Relaxed structures: Pm-3m Ca3BiN(100) on Pca21 ZrO2(100)

2 cells of Ca3BiN(100) on 2 of ZrO2(100), with [001] along [001]; the film is strained by +4.3% and +3.8% in the plane and −1.6% along its normal. The learned potential PET-MAD placed the film on the substrate, for up to three pairs of terminations. DFT then relaxed up to 6 Å on each side of the interface, with the rest of the substrate held and the rest of the film rigid, and the same atoms of each slab alone.

The interface (10 Bi, 30 Ca, 10 N, 56 O and 28 Zr atoms), relaxed in r2SCAN+rVV10:
134
Lattice="0 5.0854 0 -10.1283 0 0 0 0 57.6" pbc="T T F"
O -10.102 3.837 7.152
O -5.038 3.837 7.152
O -7.619 1.144 7.334
O -2.555 1.144 7.334
Zr -8.912 2.555 8.101
Zr -3.848 2.555 8.101
Zr -6.298 5.036 8.257
Zr -1.234 5.036 8.257
O -7.389 3.485 8.957
O -2.325 3.485 8.957
O -10.031 1.267 9.213
O -4.967 1.267 9.213
O -10.017 3.8 9.75
O -4.953 3.8 9.75
O -7.363 0.863 10.079
O -2.299 0.863 10.079
Zr -6.277 2.543 10.698
Zr -1.213 2.543 10.698
Zr -8.939 5.065 10.986
Zr -3.875 5.065 10.986
O -7.923 3.311 11.581
O -2.859 3.311 11.581
O -5.242 1.264 12
O -0.178 1.264 12
O -5.248 3.803 12.321
O -0.184 3.803 12.321
O -7.954 0.709 12.792
O -2.889 0.709 12.792
Zr -8.949 2.551 13.328
Zr -3.885 2.551 13.328
Zr -6.244 0.008 13.652
Zr -1.179 0.008 13.652
O -7.239 3.252 14.189
O -2.175 3.252 14.189
O -9.934 1.272 14.716
O -4.869 1.272 14.716
O -9.934 3.814 14.901
O -4.869 3.814 14.901
O -7.239 0.709 15.428
O -2.175 0.709 15.428
Zr -6.244 2.551 15.964
Zr -1.179 2.551 15.964
Zr -8.949 0.008 16.288
Zr -3.885 0.008 16.288
O -7.954 3.252 16.825
O -2.889 3.252 16.825
O -5.259 1.272 17.352
O -0.195 1.272 17.352
O -5.259 3.814 17.536
O -0.195 3.814 17.536
O -7.954 0.709 18.064
O -2.889 0.709 18.064
Zr -8.949 2.551 18.6
Zr -3.885 2.551 18.6
Zr -6.244 0.008 18.924
Zr -1.179 0.008 18.924
O -7.239 3.252 19.46
O -2.175 3.252 19.46
O -9.973 1.279 19.919
O -4.885 1.264 19.91
O -4.859 3.79 20.242
O -9.937 3.839 20.295
O -7.318 0.825 20.633
O -2.163 0.693 20.73
Zr -6.234 2.485 21.243
Zr -1.202 2.518 21.217
Zr -8.976 0.133 21.601
Zr -3.756 4.91 21.625
O -7.683 3.657 22.228
O -2.751 3.198 22.283
O -5.17 1.063 22.42
O -10.116 1.595 22.496
O -5.168 3.594 22.937
O -7.767 1.119 23.248
O -10.067 4.211 23.24
O -2.739 0.636 23.473
Zr -3.956 2.197 23.947
Zr -8.807 2.747 23.927
Zr -6.378 4.942 23.915
Zr -1.047 0.343 24.599
O -7.472 3.739 25.022
O -5.145 0.863 25.09
O -0.092 2.047 25.119
O -3.18 3.059 25.433
N -1.541 0.052 26.463
Ca -3.834 4.907 26.669
Ca -1.361 2.667 26.843
Bi -4.06 2.549 28.998
Ca -6.822 0.092 29.093
Ca -1.212 0.111 29.072
Bi -9.108 2.635 29.151
Ca -4.02 0.075 31.312
N -6.598 0.079 31.358
N -1.509 0.079 31.395
Ca -6.57 2.626 31.402
Ca -1.524 2.631 31.404
Ca -9.121 0.082 31.512
Ca -6.579 0.083 33.809
Ca -1.515 0.083 33.809
Bi -9.111 2.626 33.809
Bi -4.047 2.626 33.809
Ca -9.111 0.083 36.208
N -6.579 0.083 36.208
Ca -4.047 0.083 36.208
N -1.515 0.083 36.208
Ca -6.579 2.626 36.208
Ca -1.515 2.626 36.208
Ca -6.579 0.083 38.607
Ca -1.515 0.083 38.607
Bi -9.111 2.626 38.607
Bi -4.047 2.626 38.607
Ca -9.111 0.083 41.007
N -6.579 0.083 41.007
Ca -4.047 0.083 41.007
N -1.515 0.083 41.007
Ca -6.579 2.626 41.007
Ca -1.515 2.626 41.007
Ca -6.579 0.083 43.406
Ca -1.515 0.083 43.406
Bi -9.111 2.626 43.406
Bi -4.047 2.626 43.406
Ca -4.064 0.082 45.683
N -6.593 0.082 45.776
N -1.531 0.087 45.824
Ca -6.593 2.621 45.821
Ca -1.508 2.627 45.793
Ca -9.064 0.083 45.898
Bi -4.004 2.617 48.047
Ca -1.735 0.081 48.081
Ca -6.151 0.05 48.205
Bi -9.235 2.653 48.332
Ca -8.798 0.107 50.358
N -6.702 0.227 50.41
Ca -6.225 2.523 50.469

The strained slab of Pm-3m Ca3BiN(100) alone (10 Bi, 30 Ca and 10 N atoms), relaxed in r2SCAN+rVV10:
50
Lattice="0 5.0854 0 -10.1283 0 0 0 0 38.4" pbc="T T F"
Ca -1.174 2.548 7.333
N -1.662 0.252 7.398
Ca -3.758 0.131 7.493
Bi -4.178 2.675 9.491
Ca -1.095 0.073 9.6
Ca -6.81 0.101 9.731
Bi -9.058 2.638 9.75
Ca -4.002 0.105 11.896
N -6.598 0.106 11.988
N -1.525 0.104 12.013
Ca -6.58 2.647 12.018
Ca -1.519 2.639 11.979
Ca -9.13 0.104 12.121
Ca -6.585 0.103 14.405
Ca -1.521 0.103 14.405
Bi -9.117 2.646 14.405
Bi -4.053 2.646 14.405
Ca -9.117 0.103 16.804
N -6.585 0.103 16.804
Ca -4.053 0.103 16.804
N -1.521 0.103 16.804
Ca -6.585 2.646 16.804
Ca -1.521 2.646 16.804
Ca -6.585 0.103 19.204
Ca -1.521 0.103 19.204
Bi -9.117 2.646 19.204
Bi -4.053 2.646 19.204
Ca -9.117 0.103 21.603
N -6.585 0.103 21.603
Ca -4.053 0.103 21.603
N -1.521 0.103 21.603
Ca -6.585 2.646 21.603
Ca -1.521 2.646 21.603
Ca -6.585 0.103 24.002
Ca -1.521 0.103 24.002
Bi -9.117 2.646 24.002
Bi -4.053 2.646 24.002
Ca -4.069 0.102 26.279
N -6.599 0.102 26.372
N -1.536 0.107 26.42
Ca -6.599 2.642 26.417
Ca -1.514 2.648 26.389
Ca -9.069 0.104 26.494
Bi -4.009 2.637 28.643
Ca -1.741 0.101 28.677
Ca -6.157 0.071 28.801
Bi -9.24 2.673 28.928
Ca -8.803 0.128 30.953
N -6.708 0.247 31.006
Ca -6.231 2.543 31.065

The interface (10 Bi, 30 Ca, 10 N, 56 O and 28 Zr atoms), relaxed in r2SCAN+rVV10:
134
Lattice="0 5.0854 0 -10.1283 0 0 0 0 57.6" pbc="T T F"
O -10.102 3.837 7.155
O -5.038 3.837 7.155
O -7.619 1.144 7.337
O -2.555 1.144 7.337
Zr -8.912 2.555 8.104
Zr -3.848 2.555 8.104
Zr -6.298 5.036 8.26
Zr -1.234 5.036 8.26
O -7.389 3.485 8.959
O -2.325 3.485 8.959
O -10.031 1.267 9.216
O -4.967 1.267 9.216
O -10.017 3.8 9.753
O -4.953 3.8 9.753
O -7.363 0.863 10.082
O -2.299 0.863 10.082
Zr -6.277 2.543 10.701
Zr -1.213 2.543 10.701
Zr -8.939 5.065 10.989
Zr -3.875 5.065 10.989
O -7.923 3.311 11.584
O -2.859 3.311 11.584
O -5.242 1.264 12.002
O -0.178 1.264 12.002
O -5.248 3.803 12.324
O -0.184 3.803 12.324
O -7.954 0.709 12.795
O -2.889 0.709 12.795
Zr -8.949 2.551 13.331
Zr -3.885 2.551 13.331
Zr -6.244 0.008 13.655
Zr -1.179 0.008 13.655
O -7.239 3.252 14.192
O -2.175 3.252 14.192
O -9.934 1.272 14.719
O -4.869 1.272 14.719
O -9.934 3.814 14.903
O -4.869 3.814 14.903
O -7.239 0.709 15.431
O -2.175 0.709 15.431
Zr -6.244 2.551 15.967
Zr -1.179 2.551 15.967
Zr -8.949 0.008 16.291
Zr -3.885 0.008 16.291
O -7.954 3.252 16.827
O -2.889 3.252 16.827
O -5.259 1.272 17.355
O -0.195 1.272 17.355
O -5.259 3.814 17.539
O -0.195 3.814 17.539
O -7.954 0.709 18.067
O -2.889 0.709 18.067
Zr -8.949 2.551 18.603
Zr -3.885 2.551 18.603
Zr -6.244 0.008 18.927
Zr -1.179 0.008 18.927
O -7.239 3.252 19.463
O -2.175 3.252 19.463
O -9.938 1.263 19.929
O -4.88 1.264 19.95
O -9.94 3.814 20.236
O -4.88 3.809 20.226
O -2.197 0.742 20.691
O -7.261 0.753 20.713
Zr -6.26 2.547 21.253
Zr -1.173 2.525 21.263
Zr -8.937 0.008 21.563
Zr -3.853 5.064 21.562
O -2.787 3.338 22.18
O -7.872 3.355 22.19
O -5.234 1.244 22.516
O -0.12 1.258 22.477
O -5.186 3.807 22.939
O -0.112 3.835 22.971
O -2.824 0.824 23.341
O -7.934 0.86 23.454
Zr -3.936 2.422 23.928
Zr -8.898 2.583 24.029
Zr -6.288 5.08 24.143
Zr -1.22 5.035 24.172
O -0.433 1.659 24.887
O -7.256 3.487 24.855
O -2.675 3.573 24.989
O -5.028 1.197 25.162
Ca -1.652 2.318 26.674
Bi -9.691 4.557 26.843
Ca -9.289 2.048 28.864
Ca -7.115 4.596 28.881
N -2.232 2.114 28.966
N -6.977 2.119 29.139
Ca -4.613 2.087 29.076
Ca -1.916 4.707 29.097
Bi -4.537 4.656 31.339
Ca -7.074 2.106 31.423
Ca -1.967 2.144 31.367
Bi -9.592 4.665 31.408
Ca -9.595 2.126 33.791
N -7.063 2.126 33.791
Ca -4.531 2.126 33.791
N -1.999 2.126 33.791
Ca -7.063 4.669 33.791
Ca -1.999 4.669 33.791
Ca -7.063 2.126 36.19
Ca -1.999 2.126 36.19
Bi -9.595 4.669 36.19
Bi -4.531 4.669 36.19
Ca -9.595 2.126 38.59
N -7.063 2.126 38.59
Ca -4.531 2.126 38.59
N -1.999 2.126 38.59
Ca -7.063 4.669 38.59
Ca -1.999 4.669 38.59
Ca -7.063 2.126 40.989
Ca -1.999 2.126 40.989
Bi -9.595 4.669 40.989
Bi -4.531 4.669 40.989
Ca -9.595 2.126 43.388
N -7.063 2.126 43.388
Ca -4.531 2.126 43.388
N -1.999 2.126 43.388
Ca -7.063 4.669 43.388
Ca -1.999 4.669 43.388
Bi -4.522 4.666 45.747
Ca -6.997 2.125 45.806
Ca -2.067 2.121 45.76
Bi -9.588 4.668 45.806
Ca -9.675 2.123 47.958
N -1.913 2.114 48.065
Ca -6.97 4.67 48.105
N -7.323 2.125 48.263
Ca -4.226 2.125 48.405
Ca -2.094 4.673 48.356
Bi -4.801 4.668 50.447
Ca -6.718 2.129 50.456

The strained slab of Pm-3m Ca3BiN(100) alone (10 Bi, 30 Ca and 10 N atoms), relaxed in r2SCAN+rVV10:
50
Lattice="0 5.0854 0 -10.1283 0 0 0 0 38.4" pbc="T T F"
Ca -1.66 2.158 7.319
Bi -9.871 4.701 7.325
Ca -9.301 2.16 9.361
N -2.265 2.154 9.523
Ca -7.195 4.711 9.47
N -6.993 2.143 9.731
Ca -1.911 4.705 9.694
Ca -4.632 2.157 9.824
Ca -7.157 2.159 12.031
Ca -1.948 2.158 11.989
Bi -9.617 4.701 12.04
Bi -4.554 4.699 11.976
Ca -9.614 2.159 14.403
N -7.082 2.159 14.403
Ca -4.55 2.159 14.403
N -2.018 2.159 14.403
Ca -7.082 4.702 14.403
Ca -2.018 4.702 14.403
Ca -7.082 2.159 16.803
Ca -2.018 2.159 16.803
Bi -9.614 4.702 16.803
Bi -4.55 4.702 16.803
Ca -9.614 2.159 19.202
N -7.082 2.159 19.202
Ca -4.55 2.159 19.202
N -2.018 2.159 19.202
Ca -7.082 4.702 19.202
Ca -2.018 4.702 19.202
Ca -7.082 2.159 21.601
Ca -2.018 2.159 21.601
Bi -9.614 4.702 21.601
Bi -4.55 4.702 21.601
Ca -9.614 2.159 24
N -7.082 2.159 24
Ca -4.55 2.159 24
N -2.018 2.159 24
Ca -7.082 4.702 24
Ca -2.018 4.702 24
Ca -7.016 2.158 26.419
Ca -2.086 2.154 26.373
Bi -9.607 4.701 26.418
Bi -4.541 4.699 26.359
Ca -9.694 2.156 28.57
N -1.932 2.147 28.678
Ca -6.989 4.702 28.717
N -7.342 2.158 28.875
Ca -4.245 2.158 29.017
Ca -2.113 4.706 28.968
Ca -6.737 2.162 31.068
Bi -4.819 4.701 31.059
